Relaxed structures from a DFT study of the reaction N-H* + ZnEt2 → N-ZnEt* + C2H6 (first ligand exchange) on AlN(10-10), with one NH2 on each top Al and one H on each top N

They can include metastable forms and reference structures, such as a clean host or a free molecule. Learned potentials proposed many of the starting structures, and made any amorphous part.

A slab (Al48C2H40N60Zn), relaxed in r2SCAN+rVV10 with the first 72 atoms held:
151
Lattice="10.556 0 0 -4.6852 8.7729 0 0 0 30" pbc="T T F"
H 1.182 0.505 6
H 3.919 1.971 6
H 6.657 3.428 6
H -1.161 4.895 6
H 1.577 6.352 6
H 4.315 7.818 6
H 2.739 0.37 6.476
H 5.476 1.83 6.475
H 8.215 3.294 6.476
H 0.396 4.754 6.476
H 3.135 6.218 6.476
H 5.872 7.679 6.476
N 1.778 0.233 6.77
N 4.515 1.695 6.77
N 7.253 3.156 6.771
N -0.566 4.62 6.77
N 2.173 6.081 6.771
N 4.91 7.544 6.77
H 8.093 1.277 7.665
H 0.274 2.738 7.665
H 3.012 4.201 7.665
H 5.75 5.662 7.665
H -2.068 7.125 7.665
H 0.67 8.586 7.665
Al 1.391 0.721 8.49
Al 4.128 2.183 8.49
Al 6.866 3.645 8.49
Al -0.952 5.107 8.49
Al 1.786 6.569 8.49
Al 4.524 8.031 8.49
N 8.298 0.921 8.607
N 0.48 2.384 8.607
N 3.218 3.846 8.607
N 5.956 5.308 8.607
N -1.863 6.77 8.607
N 0.875 8.232 8.607
N 3.023 0.95 9.423
N 5.761 2.412 9.423
N -2.057 3.875 9.423
N 0.681 5.337 9.423
N 3.418 6.799 9.423
N -4.4 8.261 9.423
Al 6.633 0.752 9.457
Al 9.371 2.214 9.457
Al 1.553 3.676 9.457
Al 4.29 5.138 9.457
Al 7.028 6.6 9.457
Al -0.79 8.062 9.457
Al 0.003 0.001 11.213
N 6.924 0.212 11.232
Al 2.741 1.463 11.213
N -0.894 1.674 11.232
Al 5.479 2.925 11.213
N 1.843 3.136 11.232
Al -2.339 4.387 11.213
N 4.581 4.598 11.232
Al 0.398 5.849 11.213
N -3.237 6.06 11.232
Al 3.136 7.311 11.213
N -0.499 7.522 11.232
Al 5.278 0.001 12.131
N 1.648 0.213 12.116
Al 8.016 1.463 12.131
N 4.386 1.676 12.116
Al 0.198 2.925 12.131
N 7.124 3.138 12.116
Al 2.936 4.387 12.131
N -0.694 4.6 12.116
Al 5.673 5.849 12.131
N 2.043 6.062 12.116
Al -2.145 7.311 12.131
N 4.781 7.524 12.116
Al 1.375 0.734 13.909
N 8.292 0.941 13.918
Al 4.109 2.192 13.91
N 0.473 2.404 13.917
Al 6.845 3.657 13.906
N 3.213 3.866 13.921
Al -0.972 5.12 13.903
N 5.951 5.33 13.92
Al 1.767 6.581 13.904
N -1.869 6.792 13.92
Al 4.505 8.043 13.904
N 0.869 8.254 13.921
Al 6.645 0.733 14.821
N 3.014 0.949 14.816
Al 9.382 2.192 14.815
N 5.758 2.409 14.806
Al 1.566 3.648 14.818
N -2.064 3.869 14.803
Al 4.308 5.111 14.822
N 0.676 5.327 14.798
Al -3.515 6.579 14.821
N 3.417 6.789 14.799
Al -0.78 8.048 14.822
N -4.403 8.256 14.805
Al -0.006 0.026 16.576
N 6.922 0.213 16.608
Al 2.772 1.492 16.616
N 9.656 1.673 16.605
Al 5.453 2.91 16.597
N 1.833 3.131 16.612
Al -2.356 4.413 16.573
N 4.577 4.583 16.619
Al 0.383 5.88 16.566
N 7.303 6.059 16.616
Al 3.125 7.34 16.568
N -0.514 7.522 16.606
N 1.66 0.204 17.439
N 7.142 3.12 17.435
N -0.684 4.591 17.417
N 2.057 6.046 17.405
N 4.796 7.506 17.42
Al 8.023 1.433 17.54
N 4.408 1.661 17.486
Al 0.184 2.911 17.525
Al 2.924 4.378 17.501
Al 5.661 5.825 17.544
Al -2.144 7.288 17.539
Al 0.583 8.767 17.539
H 1.876 6.439 18.34
H 1.503 0.517 18.401
H 6.998 3.462 18.39
H -0.876 4.972 18.354
H 4.603 7.884 18.357
N 0.824 8.056 19.221
N 8.248 0.824 19.252
N 0.361 2.453 19.3
N 3.022 3.807 19.274
N 5.83 5.35 19.303
N -1.946 6.696 19.261
Zn 4.378 2.241 19.365
H 2.155 3.328 19.547
H 0.173 7.323 19.486
H 7.574 0.134 19.565
H -0.089 1.589 19.584
H -2.662 6.046 19.572
H 5.445 4.516 19.723
H 8.406 1.464 20.018
H 0.097 3.142 19.996
H 3.241 4.492 19.987
H 5.864 6.054 20.028
H -1.759 7.333 20.024
H 0.945 8.651 20.029
H 6.082 1.586 21.217
C 5.088 2.043 21.182
H 5.213 3.045 21.61
H 4.006 0.213 21.707
H 3.107 1.683 22.043
C 4.109 1.245 22.056
H 4.425 1.196 23.103

A slab (Al48C2H40N60Zn), relaxed in r2SCAN+rVV10 with the first 72 atoms held:
151
Lattice="10.556 0 0 -4.6852 8.7729 0 0 0 30" pbc="T T F"
H 1.182 0.505 6
H 3.919 1.971 6
H 6.657 3.428 6
H -1.161 4.895 6
H 1.577 6.352 6
H 4.315 7.818 6
H 2.739 0.37 6.476
H 5.476 1.83 6.475
H 8.215 3.294 6.476
H 0.396 4.754 6.476
H 3.135 6.218 6.476
H 5.872 7.679 6.476
N 1.778 0.233 6.77
N 4.515 1.695 6.77
N 7.253 3.156 6.771
N -0.566 4.62 6.77
N 2.173 6.081 6.771
N 4.91 7.544 6.77
H 8.093 1.277 7.665
H 0.274 2.738 7.665
H 3.012 4.201 7.665
H 5.75 5.662 7.665
H -2.068 7.125 7.665
H 0.67 8.586 7.665
Al 1.391 0.721 8.49
Al 4.128 2.183 8.49
Al 6.866 3.645 8.49
Al -0.952 5.107 8.49
Al 1.786 6.569 8.49
Al 4.524 8.031 8.49
N 8.298 0.921 8.607
N 0.48 2.384 8.607
N 3.218 3.846 8.607
N 5.956 5.308 8.607
N -1.863 6.77 8.607
N 0.875 8.232 8.607
N 3.023 0.95 9.423
N 5.761 2.412 9.423
N -2.057 3.875 9.423
N 0.681 5.337 9.423
N 3.418 6.799 9.423
N -4.4 8.261 9.423
Al 6.633 0.752 9.457
Al 9.371 2.214 9.457
Al 1.553 3.676 9.457
Al 4.29 5.138 9.457
Al 7.028 6.6 9.457
Al -0.79 8.062 9.457
Al 0.003 0.001 11.213
N 6.924 0.212 11.232
Al 2.741 1.463 11.213
N -0.894 1.674 11.232
Al 5.479 2.925 11.213
N 1.843 3.136 11.232
Al -2.339 4.387 11.213
N 4.581 4.598 11.232
Al 0.398 5.849 11.213
N -3.237 6.06 11.232
Al 3.136 7.311 11.213
N -0.499 7.522 11.232
Al 5.278 0.001 12.131
N 1.648 0.213 12.116
Al 8.016 1.463 12.131
N 4.386 1.676 12.116
Al 0.198 2.925 12.131
N 7.124 3.138 12.116
Al 2.936 4.387 12.131
N -0.694 4.6 12.116
Al 5.673 5.849 12.131
N 2.043 6.062 12.116
Al -2.145 7.311 12.131
N 4.781 7.524 12.116
Al 1.373 0.733 13.909
N 8.294 0.946 13.92
Al 4.108 2.192 13.912
N 0.476 2.405 13.92
Al 6.841 3.654 13.909
N 3.215 3.867 13.92
Al -0.974 5.117 13.903
N 5.954 5.331 13.917
Al 1.764 6.579 13.903
N -1.865 6.793 13.918
Al 4.503 8.044 13.902
N 0.872 8.255 13.92
Al 6.645 0.739 14.821
N 3.013 0.946 14.815
Al -1.169 2.194 14.821
N 5.75 2.41 14.817
Al 1.571 3.648 14.822
N 8.489 3.865 14.804
Al 4.312 5.115 14.816
N 0.673 5.323 14.797
Al -3.51 6.582 14.814
N 3.414 6.789 14.795
Al -0.776 8.048 14.821
N -4.407 8.255 14.802
Al -0.008 0.025 16.574
N 6.933 0.227 16.606
Al 2.769 1.475 16.615
N -0.882 1.685 16.615
Al 5.434 2.912 16.617
N 1.86 3.132 16.619
Al 8.198 4.407 16.575
N 4.593 4.603 16.609
Al 0.374 5.875 16.564
N -3.232 6.065 16.602
Al 3.115 7.342 16.561
N -0.5 7.529 16.606
N 1.651 0.185 17.438
N 7.124 3.121 17.439
N -0.688 4.574 17.417
N 2.044 6.046 17.391
N 4.78 7.508 17.415
Al 5.289 0 17.542
Al 8.037 1.45 17.537
N 4.39 1.652 17.511
Al 0.224 2.918 17.541
Al 2.945 4.399 17.489
Al 5.692 5.851 17.523
Al -2.126 7.29 17.54
H 1.818 6.41 18.329
H 1.438 0.515 18.386
H 6.956 3.425 18.401
H -0.898 4.946 18.354
H 4.568 7.873 18.353
N -1.743 6.748 19.244
N 1.057 8.139 19.215
N 8.408 0.959 19.261
N 0.557 2.459 19.287
N 3.333 4.026 19.268
N 5.966 5.444 19.297
Zn 4.099 2.082 19.413
H 2.026 8.304 19.476
H 9.355 1.127 19.583
H 4.198 4.496 19.556
H 6.93 5.317 19.585
H -0.795 6.915 19.566
H 1.49 2.528 19.668
H 7.779 1.16 20.028
H -0.075 2.75 20.021
H 2.633 4.223 19.974
H 5.551 6.051 19.995
H -2.369 6.946 20.011
H 0.503 8.397 20.02
C 4.219 1.613 21.317
H -1.312 8.372 21.435
H 2.181 0.869 21.627
H 5.237 1.286 21.559
H 4.087 2.564 21.847
C 3.213 0.593 21.862
H 3.279 0.488 22.95

A slab (Al48C2H40N60Zn), relaxed in r2SCAN+rVV10 with the first 72 atoms held:
151
Lattice="10.556 0 0 -4.6852 8.7729 0 0 0 30" pbc="T T F"
H 1.182 0.505 6
H 3.92 1.971 6
H 6.657 3.428 6
H -1.161 4.895 6
H 1.577 6.352 6
H 4.315 7.818 6
H 2.739 0.37 6.476
H 5.476 1.83 6.475
H 8.215 3.294 6.476
H 0.396 4.754 6.476
H 3.135 6.218 6.476
H 5.872 7.679 6.476
N 1.778 0.233 6.77
N 4.515 1.695 6.77
N 7.253 3.156 6.77
N -0.566 4.62 6.77
N 2.173 6.081 6.771
N 4.91 7.544 6.77
H 8.093 1.277 7.665
H 0.274 2.738 7.665
H 3.012 4.201 7.665
H 5.75 5.662 7.665
H -2.068 7.125 7.665
H 0.67 8.586 7.665
Al 1.391 0.721 8.49
Al 4.128 2.183 8.49
Al 6.866 3.645 8.49
Al -0.952 5.107 8.49
Al 1.786 6.569 8.49
Al 4.524 8.031 8.49
N 8.298 0.921 8.608
N 0.48 2.384 8.607
N 3.218 3.846 8.607
N 5.956 5.308 8.607
N -1.863 6.77 8.607
N 0.875 8.232 8.607
N 3.023 0.95 9.423
N 5.761 2.412 9.423
N -2.057 3.875 9.423
N 0.681 5.337 9.423
N 3.418 6.799 9.423
N -4.4 8.261 9.423
Al 6.633 0.752 9.457
Al 9.371 2.214 9.457
Al 1.553 3.676 9.457
Al 4.29 5.138 9.457
Al 7.028 6.6 9.457
Al -0.79 8.062 9.457
Al 0.003 0.001 11.213
N 6.924 0.212 11.232
Al 2.741 1.463 11.213
N -0.894 1.674 11.232
Al 5.479 2.925 11.213
N 1.844 3.136 11.232
Al -2.339 4.387 11.213
N 4.581 4.598 11.232
Al 0.398 5.849 11.213
N -3.237 6.06 11.232
Al 3.136 7.311 11.213
N -0.499 7.522 11.232
Al 5.278 0.001 12.131
N 1.648 0.214 12.116
Al 8.016 1.463 12.131
N 4.386 1.676 12.116
Al 0.198 2.925 12.131
N 7.124 3.138 12.116
Al 2.936 4.387 12.131
N -0.694 4.6 12.116
Al 5.673 5.849 12.131
N 2.043 6.062 12.116
Al -2.145 7.311 12.131
N 4.781 7.524 12.116
Al 1.369 0.733 13.903
N 8.295 0.945 13.921
Al 4.109 2.195 13.907
N 0.476 2.408 13.92
Al 6.847 3.654 13.911
N 3.214 3.868 13.921
Al -0.977 5.116 13.909
N 5.953 5.329 13.921
Al 1.764 6.579 13.904
N -1.864 6.794 13.918
Al 4.502 8.042 13.904
N 0.873 8.255 13.918
Al 6.648 0.736 14.822
N 3.016 0.944 14.803
Al -1.173 2.201 14.822
N 5.75 2.406 14.809
Al 1.569 3.657 14.821
N -2.068 3.873 14.817
Al 4.309 5.111 14.822
N 0.67 5.328 14.804
Al -3.506 6.577 14.818
N 3.411 6.786 14.799
Al -0.772 8.044 14.815
N -4.405 8.251 14.797
Al 10.538 0.03 16.565
N 6.925 0.217 16.609
Al 2.728 1.489 16.574
N -0.885 1.688 16.607
Al 5.505 2.936 16.604
N 1.855 3.148 16.614
Al 8.171 4.375 16.618
N 4.599 4.594 16.619
Al 0.379 5.87 16.575
N -3.225 6.067 16.611
Al 3.115 7.336 16.567
N -0.494 7.529 16.605
N 1.647 0.199 17.416
N 4.389 1.649 17.438
N -0.695 4.584 17.439
N 2.048 6.039 17.416
N 4.784 7.503 17.401
Al 8.027 1.467 17.542
Al 0.218 2.912 17.538
N 7.123 3.113 17.496
Al 2.961 4.384 17.538
Al 5.687 5.856 17.498
Al -2.126 7.316 17.524
Al 0.614 8.751 17.543
H 4.556 7.876 18.335
H 1.436 0.569 18.353
H 4.181 1.969 18.39
H -0.865 4.887 18.401
H 1.84 6.409 18.354
N 8.485 0.85 19.216
N 0.995 8.21 19.25
N 0.597 2.419 19.259
N 3.268 3.953 19.293
N 6.1 5.465 19.273
N -1.851 6.913 19.299
Zn 6.686 3.48 19.384
H 9.453 1.001 19.483
H 6.985 5.917 19.536
H 1.541 2.623 19.576
H -0.885 6.795 19.586
H 1.942 8.381 19.57
H 4.194 3.928 19.696
H 7.922 1.066 20.028
H -0.034 2.609 20.026
H 2.647 4.298 20.015
H 5.419 5.687 19.991
H -2.271 7.523 19.993
H 0.373 8.421 20.018
H 5.919 1.782 21.13
C 6.461 2.733 21.186
H 7.454 2.48 21.578
H 4.746 3.922 21.848
C 5.765 3.68 22.166
H 6.303 4.628 22.259
H 5.685 3.256 23.172

A slab (Al48C2H40N60Zn), relaxed in r2SCAN+rVV10 with the first 72 atoms held:
151
Lattice="10.556 0 0 -4.6852 8.7729 0 0 0 30" pbc="T T F"
H 1.182 0.505 6
H 3.92 1.971 6
H 6.657 3.428 6
H -1.161 4.895 6
H 1.577 6.352 6
H 4.315 7.818 6
H 2.739 0.37 6.476
H 5.476 1.83 6.475
H 8.215 3.294 6.476
H 0.396 4.754 6.476
H 3.135 6.218 6.476
H 5.872 7.679 6.476
N 1.778 0.233 6.77
N 4.515 1.695 6.77
N 7.253 3.156 6.77
N -0.566 4.62 6.77
N 2.173 6.081 6.771
N 4.91 7.544 6.77
H 8.093 1.277 7.665
H 0.274 2.738 7.665
H 3.012 4.201 7.665
H 5.75 5.662 7.665
H -2.068 7.125 7.665
H 0.67 8.586 7.665
Al 1.391 0.721 8.49
Al 4.128 2.183 8.49
Al 6.866 3.645 8.49
Al -0.952 5.107 8.49
Al 1.786 6.569 8.49
Al 4.524 8.031 8.49
N 8.298 0.921 8.608
N 0.48 2.384 8.607
N 3.218 3.846 8.607
N 5.956 5.308 8.607
N -1.863 6.77 8.607
N 0.875 8.232 8.607
N 3.023 0.95 9.423
N 5.761 2.412 9.423
N -2.057 3.875 9.423
N 0.681 5.337 9.423
N 3.418 6.799 9.423
N -4.4 8.261 9.423
Al 6.633 0.752 9.457
Al 9.371 2.214 9.457
Al 1.553 3.676 9.457
Al 4.29 5.138 9.457
Al 7.028 6.6 9.457
Al -0.79 8.062 9.457
Al 0.003 0.001 11.213
N 6.924 0.212 11.232
Al 2.741 1.463 11.213
N -0.894 1.674 11.232
Al 5.479 2.925 11.213
N 1.844 3.136 11.232
Al -2.339 4.387 11.213
N 4.581 4.598 11.232
Al 0.398 5.849 11.213
N -3.237 6.06 11.232
Al 3.136 7.311 11.213
N -0.499 7.522 11.232
Al 5.278 0.001 12.131
N 1.648 0.214 12.116
Al 8.016 1.463 12.131
N 4.386 1.676 12.116
Al 0.198 2.925 12.131
N 7.124 3.138 12.116
Al 2.936 4.387 12.131
N -0.694 4.6 12.116
Al 5.673 5.849 12.131
N 2.043 6.062 12.116
Al -2.145 7.311 12.131
N 4.781 7.524 12.116
Al 1.371 0.734 13.905
N 8.293 0.944 13.92
Al 4.108 2.194 13.904
N 0.473 2.406 13.921
Al 6.848 3.657 13.904
N 3.21 3.867 13.92
Al -0.967 5.122 13.91
N 5.95 5.328 13.918
Al 1.766 6.578 13.911
N -1.87 6.791 13.918
Al 4.502 8.044 13.905
N 0.87 8.252 13.92
Al 6.649 0.725 14.819
N 3.019 0.941 14.8
Al 9.384 2.193 14.822
N 5.758 2.402 14.798
Al 1.562 3.662 14.823
N -2.059 3.869 14.803
Al 4.302 5.119 14.82
N 0.673 5.337 14.82
Al 7.04 6.58 14.815
N 3.417 6.796 14.805
Al -0.776 8.034 14.821
N -4.408 8.256 14.805
Al -0.011 0.03 16.576
N 6.92 0.197 16.612
Al 2.728 1.492 16.57
N 9.644 1.672 16.618
Al 5.465 2.953 16.566
N 1.829 3.134 16.607
Al -2.347 4.415 16.573
N 4.576 4.599 16.607
Al 0.432 5.882 16.624
N 7.313 6.062 16.603
Al 3.109 7.298 16.593
N -0.509 7.519 16.614
N 1.659 0.206 17.421
N 4.403 1.657 17.411
N 7.134 3.127 17.411
N -0.684 4.591 17.439
N 4.8 7.509 17.439
Al 7.994 1.447 17.539
Al 0.198 2.902 17.542
Al 2.921 4.385 17.536
Al 5.683 5.814 17.536
N 2.069 6.052 17.492
Al -2.158 7.299 17.527
Al 0.589 8.759 17.51
H 4.228 2.047 18.347
H 6.935 3.509 18.346
H 1.455 0.59 18.355
H -0.838 4.901 18.402
H 4.666 7.804 18.409
N 3.149 3.681 19.221
N 5.9 5.193 19.244
N 8.051 1.092 19.322
N 0.393 2.303 19.263
N -1.988 6.839 19.301
N 0.692 8.175 19.278
Zn 2.132 6.701 19.361
H 2.538 2.914 19.479
H -0.418 1.78 19.586
H 5.201 4.523 19.55
H -2.423 5.969 19.587
H -0.175 7.707 19.565
H 8.13 0.225 19.829
H 5.627 0.096 19.972
H 7.91 1.831 19.997
H 0.649 2.943 20.004
H 3.252 4.264 20.039
H 6.08 5.818 20.018
H -2.257 7.525 19.997
H 4.156 7.256 20.822
C 3.159 6.853 21.047
H 4.047 4.939 21.64
H 2.637 7.66 21.578
C 3.328 5.675 22.011
H 2.389 5.146 22.193
H 3.705 5.999 22.987
